Relaxed structures: amorphous Si45Al37B18 oxynitride with 21% N

A learned potential made each cell by melting and quenching, and DFT then relaxed it at 0 K.

A cell of the glass, with its volume free (Al14B7N13O48Si18), relaxed in r2SCAN+rVV10:
100
Lattice="10.9394 0 0 0 10.9394 0 0 0 10.9394" pbc="T T T"
Al 2.443 1.981 0.01
O 5.914 6.222 0.091
O 2.902 7.825 0.065
O 3.242 4.992 0.442
B 0.789 3.684 0.607
O 10.585 4.325 0.725
Si 6.94 7.584 0.707
Al 6.958 2.946 0.79
O 5.367 3.867 1.044
Si 4.725 5.353 0.986
B 4.812 9.197 1.107
O 3.737 1.482 1.153
N 7.904 0.214 1.292
O 7.972 4.449 1.268
B 2.686 8.349 1.306
Si 9.524 10.768 1.388
O 1.517 2.95 1.518
O 5.988 8.58 1.498
O 9.703 9.152 1.568
N 8.032 7.002 1.924
O 3.71 9.032 1.911
O 1.515 8.136 1.951
Al 4.66 2.574 2.147
B 6.89 0.604 2.162
O 4.723 6.216 2.298
N 6.416 1.976 2.353
O 10.349 0.673 2.463
Si 8.158 5.396 2.563
Si 9.052 8.209 2.743
O 6.23 10.788 3.158
Al 1.908 2.806 3.332
N 3.659 3.295 3.443
Si 0.886 8.293 3.429
N 10.364 7.388 3.476
O 1.716 1.127 3.632
O 9.424 5.177 3.562
O 6.971 5.035 3.735
Si 0.306 0.421 3.817
O 8.244 9.078 3.814
Al 5.301 6.471 3.907
O 0.552 9.773 3.881
Al 6.409 1.444 4.226
B 10.251 6.126 4.162
Al 6.621 9.45 4.296
B 4.463 3.901 4.406
O 0.87 3.564 4.486
O 1.85 7.631 4.549
O 5.746 7.992 4.479
O 7.894 2.491 4.708
O 4.616 5.185 4.814
O 5.602 3.05 4.882
O 10.365 0.903 5.068
Si 7.066 3.922 5.051
N 10.925 5.847 5.422
O 6.472 0.044 5.463
Al 9.197 1.849 5.832
Si 0.29 4.168 5.833
Si 1.116 7.082 5.892
O 9.771 3.483 6.315
N 7.235 4.531 6.585
O 0.408 8.31 6.686
O 2.305 6.442 6.762
O 3.947 4.32 7.041
Si 6.897 0.176 7.081
O 8.263 1.042 7.056
N 1.257 3.967 7.266
Al 5.578 4.726 7.47
Si 2.599 5.017 7.498
O 6.92 9.52 7.515
Al 8.686 4.404 7.727
O 5.735 1.06 7.806
O 5.706 6.309 8.247
O 9.193 8.403 8.208
Si 10.793 8.645 8.177
O 0.187 10.16 8.631
Si 0.478 3.389 8.71
O 0.168 1.777 8.763
O 5.716 3.607 8.803
Si 7.85 9.086 8.823
N 10.009 4.236 8.927
Si 5.406 2.081 9.052
N 2.71 5.552 9.122
O 0.607 7.663 9.199
O 7.855 5.215 9.422
O 8.036 10.514 9.45
Si 6.705 6.353 9.457
O 3.843 1.695 9.582
Si 0.28 0.435 9.681
Al 2.124 7.147 9.676
N 7.275 7.894 9.981
N 1.58 3.566 10.186
B 2.567 4.687 10.206
Al 7.977 0.912 10.499
N 6.208 1.571 10.479
O 1.603 0.52 10.575
Al 9.162 4.235 10.557
O 8.432 2.628 10.697
O 9.994 0.344 10.804
Al 4.684 0.651 10.856
O 4.8 9.915 10.919

A cell of the glass, with its volume free (Al15B7N12O49Si17), relaxed in r2SCAN+rVV10:
100
Lattice="10.6276 0 0 0 10.6276 0 0 0 10.6276" pbc="T T T"
O 10.239 0.038 0.114
O 4.628 1.721 0.115
B 10.368 2.955 0.239
O 0.705 3.91 0.324
B 5.221 8.345 0.363
O 7.541 6.498 0.583
N 5.678 4.247 0.685
Si 0.856 5.445 0.763
Si 5.897 5.94 0.808
O 9.984 6.078 0.921
O 1.306 8.589 1.011
O 2.605 0.171 1.249
O 4.325 8.742 1.292
Si 3.88 1.191 1.44
O 8.723 8.392 1.394
Si 9.87 0.71 1.482
O 10.059 2.302 1.457
Si 8.779 6.714 1.723
Si 1.642 9.767 1.999
O 8.404 0.319 2.064
O 3.169 2.46 2.126
O 1.377 5.478 2.321
O 4.874 0.525 2.506
Al 5.744 4.197 2.539
N 5.84 6.088 2.542
Si 8.126 9.442 2.573
O 0.28 10.559 2.597
Al 5.033 9.469 2.705
O 6.653 9.011 2.838
O 7.257 3.306 2.862
O 8.693 6.448 3.271
B 8.246 3.147 3.604
O 1.89 9.13 3.567
Si 3.324 2.732 3.711
N 4.59 3.836 3.843
Si 1.474 5.019 3.841
O 4.509 8.173 3.937
O 9.003 9.071 3.856
Si 5.649 6.881 4.011
O 1.935 3.519 4.068
Al 0.086 9.409 4.286
O 9.23 3.064 4.378
O 2.299 6.302 4.544
Al 2.886 7.983 4.533
O 3.489 1.497 4.725
Al 8.751 7.343 4.879
O 0.292 5.105 4.994
O 6.864 7.505 4.997
O 10.579 7.72 4.961
B 4.55 4.567 5.069
O 4.975 5.896 5.119
O 7.905 0.641 5.72
O 10.469 10.405 5.687
Al 9.673 4.022 5.808
Al 0.971 6.625 5.814
O 8.622 5.601 5.937
B 6.539 0.543 6.192
Al 4.165 2.09 6.224
N 4.033 3.945 6.243
O 2.307 8.099 6.224
N 5.907 9.928 6.191
Si 9.005 10.289 6.398
Si 6.72 8.527 6.459
N 8.538 8.58 6.596
N 5.945 1.814 6.672
O 0.258 2.946 6.722
O 2.448 2.025 7.127
B 1.529 3.105 7.269
N 8.483 3.413 7.309
Si 7.94 5.156 7.427
O 2.635 10.418 7.354
O 0.591 6.378 7.486
Si 6.821 2.922 7.646
N 6.313 4.654 7.594
O 5.99 7.622 7.597
B 1.892 0.874 7.684
Si 4.595 4.595 7.681
Si 2.157 8.915 7.651
O 9.157 0.427 7.899
O 3.69 5.955 8.025
Al 9.664 7.616 8.042
Al 9.801 2.183 8.068
O 1.806 4.038 8.122
O 0.791 0.965 8.443
O 8.588 6.231 8.434
N 0.714 8.758 8.542
Al 1.885 5.658 8.556
Al 4.676 7.305 8.67
O 3.182 8.342 8.84
O 4.342 3.615 8.967
Al 10.214 10.152 9.107
O 6.666 2.54 9.253
O 8.99 8.706 9.325
O 9.766 2.644 9.725
Si 5.367 3.054 10.123
Al 1.716 8.033 10.064
N 1.711 6.256 10.219
N 5.111 6.997 10.399
Al 7.761 8.198 10.388
O 6.312 9.1 10.612

A cell of the glass, with its volume free (Al14B7N13O46Si17), relaxed in r2SCAN+rVV10:
97
Lattice="10.5581 0 0 0 10.5581 0 0 0 10.5581" pbc="T T T"
O 6.272 0.075 0.164
Al 4.441 0.274 0.222
Al 6.861 3.29 0.164
Al 0.943 3.945 0.238
Si 5.794 6.305 0.169
O 5.939 4.722 0.275
O 2.612 3.573 0.405
Si 1.063 8.915 0.361
O 8.525 3.691 0.483
O 0.19 5.599 0.654
Si 9.537 2.531 0.852
O 7.92 9.431 1.249
O 8.845 1.16 1.265
O 2.084 9.646 1.339
Si 7.319 0.531 1.436
O 10.556 8.151 1.389
O 6.513 2.097 1.521
O 5.832 7.079 1.621
O 0.126 3.27 1.814
N 4.285 0.467 2.082
Al 0.479 6.58 2.108
O 2.192 6.821 2.173
Al 9.12 8.716 2.348
Si 2.83 10.272 2.603
N 8.533 7.025 2.798
Si 6.837 7.081 2.894
O 6.765 0.253 3.047
Al 5.396 1.762 2.997
Si 3.137 7.158 3.42
N 1.758 0.695 3.468
Al 0.428 3.76 3.505
O 6.752 5.471 3.507
O 4.273 6 3.505
Al 5.208 9.716 3.538
N 9.485 10.02 3.543
O 5.088 3.368 3.564
N 3.479 8.905 3.555
N 0.16 5.648 3.718
O 6.261 8.316 3.787
O 1.987 3.159 3.865
Al 8.717 5.479 3.899
Si 5.283 4.866 4.052
O 9.329 3.592 4.152
Si 0.302 0.061 4.306
B 2.19 1.881 4.281
Al 8.019 0.056 4.463
O 4.947 0.71 4.605
O 7.982 1.771 4.822
B 9.198 2.319 4.775
N 2.309 7.095 4.926
N 10.429 1.552 5.128
Si 0.896 6.321 5.094
Al 2.509 8.89 5.32
O 0.908 9.506 5.314
O 8.359 5.757 5.545
N 2.62 1.663 5.698
O 5.328 5.016 5.656
O 7.646 9.762 5.915
Si 4.07 0.77 6.04
Si 1.008 1.924 6.431
N 3.727 9.705 6.392
O 0.328 6.154 6.549
O 0.621 3.467 6.645
B 7.743 6.042 6.64
B 5.735 4.723 6.916
O 5.078 1.289 7.271
O 2.83 5.13 7.308
O 7.985 7.319 7.257
B 4.385 8.825 7.281
Si 7.323 9.034 7.261
O 6.914 5.244 7.388
Al 1.112 4.875 7.456
O 5.747 8.798 7.487
O 0.805 1.015 7.724
N 4.929 3.885 7.77
B 3.511 4.087 7.769
O 3.609 7.91 7.968
Si 5.518 2.396 8.383
O 2.753 3.072 8.416
N 8.1 9.216 8.756
Si 8.28 7.507 8.938
O 6.935 2.522 9.093
O 0.582 4.886 9.161
O 9.682 6.797 9.326
Al 0.792 0.85 9.408
Si 3.52 7.897 9.587
O 4.644 1.994 9.844
Si 3.07 2.497 9.886
B 10.472 5.866 9.868
N 6.996 7.22 9.954
O 1.926 7.858 10.021
O 2.469 1.009 10.08
O 4.29 6.597 10.148
O 4.256 9.247 10.096
O 0.215 9.935 10.055
O 0.083 2.348 10.176
Al 7.025 9.081 10.273

A cell of the glass, with its volume free (Al14B7N13O48Si18), relaxed in r2SCAN+rVV10:
100
Lattice="10.485 0 0 0 10.485 0 0 0 10.485" pbc="T T T"
O 4.285 2.264 0.348
Al 8.31 4.674 0.393
O 10.106 7.136 0.408
Al 0.956 0.414 0.479
Al 5.648 3.272 0.621
Si 0.622 5.862 0.643
O 10.099 1.388 0.81
B 8.855 0.902 0.936
Si 2.802 2.485 0.865
N 10.096 4.467 0.85
Si 6.811 9.059 0.861
Al 2.274 8.146 1.148
O 6.053 0.005 1.24
O 5.022 4.863 1.162
O 0.706 9.239 1.218
Al 6.229 6.154 1.293
O 8.368 8.907 1.369
N 5.846 7.864 1.517
O 2.4 0.963 1.601
O 2.488 3.835 1.625
O 1.88 6.432 1.587
Si 9.81 8.254 1.566
B 5.672 0.97 2.123
O 6.14 2.353 2.123
O 7.593 5.21 2.05
O 8.325 0.831 2.181
Al 3.543 5.114 2.25
N 3.411 9.009 2.29
Si 4.739 8.047 2.774
Si 3.214 0.076 2.905
O 4.219 6.543 2.999
O 9.85 7.582 2.978
N 4.738 0.836 3.253
O 4.02 3.986 3.648
Si 8.849 0.869 3.731
Al 5.476 3.03 3.691
Si 7.897 5.391 3.683
O 9.303 2.422 3.944
O 5.663 8.655 4.034
O 10.081 10.307 4.004
O 2.183 0.114 4.138
O 7.22 6.826 4.087
O 6.882 4.215 4.24
N 9.468 5.188 4.253
O 1.256 3.577 4.39
O 7.548 0.412 4.559
Si 10.146 3.647 4.632
Al 10.102 6.994 4.599
B 6.575 7.851 4.78
Si 0.929 9.791 4.844
Al 5.835 0.539 4.851
Al 2.796 4.134 4.944
N 1.135 8.073 4.919
O 5.839 2.311 5.27
O 2.619 5.828 5.27
Si 2.446 7.347 5.648
O 3.731 8.232 5.665
Al 6.669 3.75 5.953
O 9.248 7.407 6.043
N 6.679 8.202 6.156
O 5.018 0.068 6.338
O 3.502 3.337 6.339
N 10.047 3.27 6.316
O 0.824 10.326 6.357
O 5.56 4.956 6.548
Al 4.999 8.787 6.684
B 0.836 3.437 6.959
Si 8.147 7.988 7.025
O 1.323 4.694 7.159
Si 4.446 4.145 7.342
O 1.4 2.299 7.465
N 7.551 3.36 7.486
Si 9.105 2.847 7.62
O 2.3 7.131 7.707
Al 10.303 10.282 7.702
Al 5.01 1.14 7.775
N 8.767 9.337 7.911
O 9.13 1.22 7.974
O 5.302 2.959 8.228
O 7.819 6.893 8.224
Si 2.115 5.554 8.282
O 4.29 8.483 8.261
O 6.488 0.581 8.438
O 3.649 5.025 8.435
O 3.459 0.924 8.48
Si 7.972 0.128 8.707
Si 2 1.457 8.669
B 6.743 3.328 8.66
B 3.142 7.983 8.691
O 9.832 3.437 8.946
O 1 0.147 9.096
B 7.389 7.249 9.437
N 1.301 5.235 9.694
O 6.957 8.538 9.765
O 2.618 8.049 9.928
N 7.058 3.544 10.017
Si 0.482 3.724 10.048
N 1.664 2.407 10.079
O 8.201 0.408 10.303
O 7.38 6.233 10.389

A cell of the glass, with its volume free (Al14B7N13O48Si18), relaxed in r2SCAN+rVV10:
100
Lattice="10.4223 0 0 0 10.4223 0 0 0 10.4223" pbc="T T T"
Al 4.114 4.668 0.024
B 9.87 7.093 0.001
Si 8.53 9.344 0.32
N 1.291 1.492 0.399
N 5.572 6.181 0.403
Si 4.375 7.3 0.433
Al 8.907 4.744 0.488
O 5.57 0.667 0.643
O 0.171 4.129 0.615
Si 0.979 10.296 0.649
O 4.808 3.226 0.739
O 9.172 6.415 0.904
O 3.241 6.181 1.077
O 9.807 10.018 1.054
O 4.605 8.692 1.189
O 7.284 9.075 1.356
Al 0.82 2.792 1.541
Si 5.801 9.754 1.562
O 8.082 4.171 1.918
N 1.736 9.818 2.179
Si 2.667 6.165 2.609
O 1.5 7.287 2.585
O 2.226 2.253 2.8
O 10.092 2.786 2.932
O 2.346 4.579 2.905
B 1.576 8.623 3.003
Si 8.906 3.991 3.232
N 5.683 10.066 3.232
B 2.917 3.359 3.3
Si 1.992 0.593 3.427
O 3.868 6.677 3.534
O 8.498 0.814 3.727
O 9.875 5.244 3.676
O 4.031 3.233 4.028
O 3.459 0.351 4.12
Si 6.957 0.448 4.113
B 4.502 9.866 4.175
O 0.668 0.936 4.282
O 1.611 8.889 4.339
Si 9.673 1.867 4.374
N 8.293 3.193 4.55
O 6.234 6.795 4.676
O 9.151 7.554 4.69
O 6.084 1.635 4.782
Si 4.662 7.086 4.89
Si 9.818 6.125 5.007
Al 7.487 7.881 5.076
Si 5.134 2.885 5.151
N 4.522 8.794 5.198
O 7.363 9.66 5.15
O 0.913 6.578 5.562
O 5.823 4.202 5.725
Al 0.894 8.409 5.824
O 1.896 3.811 6.036
O 3.731 6.244 6.038
N 10 2.392 6.085
Si 8.69 3.542 6.136
N 9.122 5.262 6.281
Al 2.115 5.49 6.353
O 10.167 9.581 6.466
B 4.838 8.97 6.635
Al 8.441 9.798 6.593
O 4.535 2.445 6.668
Si 1.07 2.654 6.888
O 7.786 8.15 6.883
O 7.89 0.82 7.332
O 4.634 10.123 7.273
Al 5.703 3.693 7.445
N 5.381 7.789 7.361
O 1.747 8.57 7.4
Al 3.757 1.119 7.524
N 1.945 1.263 7.46
N 7.684 3.752 7.614
B 6.744 7.518 7.596
Si 8.484 5.345 7.854
Al 4.098 6.491 7.891
Al 0.927 10.16 7.903
O 2.193 5.997 8.05
O 0.892 3.362 8.379
N 7.28 6.438 8.379
N 4.935 4.949 8.61
O 10.065 0.466 8.757
Si 8.566 0.931 8.8
O 6.147 2.471 8.98
B 7.487 3.165 9.047
O 9.593 5.181 9.009
Al 1.855 7.766 9.016
O 3.81 1.646 9.263
Al 2.06 2.32 9.404
O 3.601 7.543 9.414
Al 0.952 4.865 9.485
Si 6.306 5.601 9.486
O 8.501 2.363 9.552
O 1.491 9.412 9.74
O 7.748 10.262 9.672
O 9.264 8.19 9.841
O 7.341 4.365 9.932
O 2.516 4.031 10.047
O 0.772 6.751 10.011
Si 5.124 1.972 10.225

A cell of the glass, with its volume free (Al15B7N12O49Si17), relaxed in r2SCAN+rVV10:
100
Lattice="10.54 0 0 0 10.54 0 0 0 10.54" pbc="T T T"
O 7.514 2.827 0.098
Al 0.293 6.81 0.196
N 1.769 7.914 0.171
N 3.206 5.69 0.261
B 4.677 5.52 0.425
O 2.63 10.397 0.392
Al 5.718 3.056 0.484
O 0.198 9.979 0.553
Si 9.133 10 0.882
O 7.533 6.699 1.024
Al 3.78 0.717 1.418
O 8.611 0.855 1.406
Al 0.292 4.373 1.361
N 5.133 6.197 1.622
O 1.292 3.032 1.659
B 6.361 6.894 1.722
Al 1.648 9.446 1.694
Al 8.021 2.391 1.783
O 5.252 10.271 1.82
O 0.324 6.105 1.87
O 9.306 3.665 2.023
O 8.798 8.918 2.04
O 3.705 2.307 2.199
O 6.337 3.083 2.208
B 5.733 9.211 2.278
N 6.428 8.138 2.688
Al 3.672 5.729 2.761
O 0.637 8.622 2.84
Si 2.318 2.843 2.895
O 2.652 7.089 2.912
O 2.793 10.283 2.865
Si 1.039 7.111 3.095
B 9.388 3.278 3.391
Si 8.056 8.49 3.391
O 8.445 2.281 3.644
Si 6.113 3.847 3.704
N 2.4 4.372 3.681
O 4.77 4.742 3.823
O 7.351 4.916 3.77
O 1.862 1.758 4.033
O 8.449 7.126 4.152
O 10.205 3.714 4.288
Si 2.66 0.366 4.433
O 0.47 6.43 4.393
O 8.209 9.602 4.558
Al 0.879 4.815 4.706
Si 7.548 6.045 4.932
O 4.14 0.641 5.027
N 6.111 2.947 5.08
Al 3.551 4.372 5.186
Al 7.706 2.13 5.269
O 6.156 6.725 5.402
O 1.81 10.104 5.541
O 6.917 0.692 5.94
Al 5.109 1.72 5.999
N 3.52 6.037 5.952
Si 8.128 10.119 6.121
O 8.233 5.356 6.246
O 9.423 0.692 6.299
O 3.396 2.979 6.286
O 1.266 4.831 6.396
O 8.824 3.051 6.455
Si 4.994 6.574 6.546
O 1.233 7.565 6.619
Si 2.039 6.211 6.806
O 0.978 2.164 7.017
B 8.209 4.253 7.029
Al 1.505 9.203 6.975
Si 9.949 1.962 7.189
O 4.834 7.961 7.35
N 8.026 9.145 7.455
Si 2.467 2.545 7.58
O 5.507 5.419 7.559
O 5.234 2.012 7.733
N 7.651 4.072 8.326
O 2.73 9.202 8.317
O 2.989 1.197 8.364
O 2.256 6.13 8.435
O 0.315 9.5 8.371
O 7.398 1.23 8.645
Si 4.271 8.743 8.64
Al 9.29 8.659 8.696
Al 7.079 10.094 8.75
O 9.644 2.294 8.766
O 2.473 3.577 8.843
Si 4.581 1.098 8.869
Si 6.396 5.177 8.871
N 5.248 10.068 8.932
Si 8.045 2.575 9.106
O 7.059 6.617 9.258
Si 2.207 4.978 9.556
Al 1.55 9.559 9.726
N 9.334 7.215 9.865
O 4.132 7.783 9.962
O 8.333 9.644 10.013
N 5.454 4.607 10.16
O 0.682 5.009 10.243
B 8.013 6.837 10.25
O 4.747 1.678 10.452
B 3.002 7.201 10.521
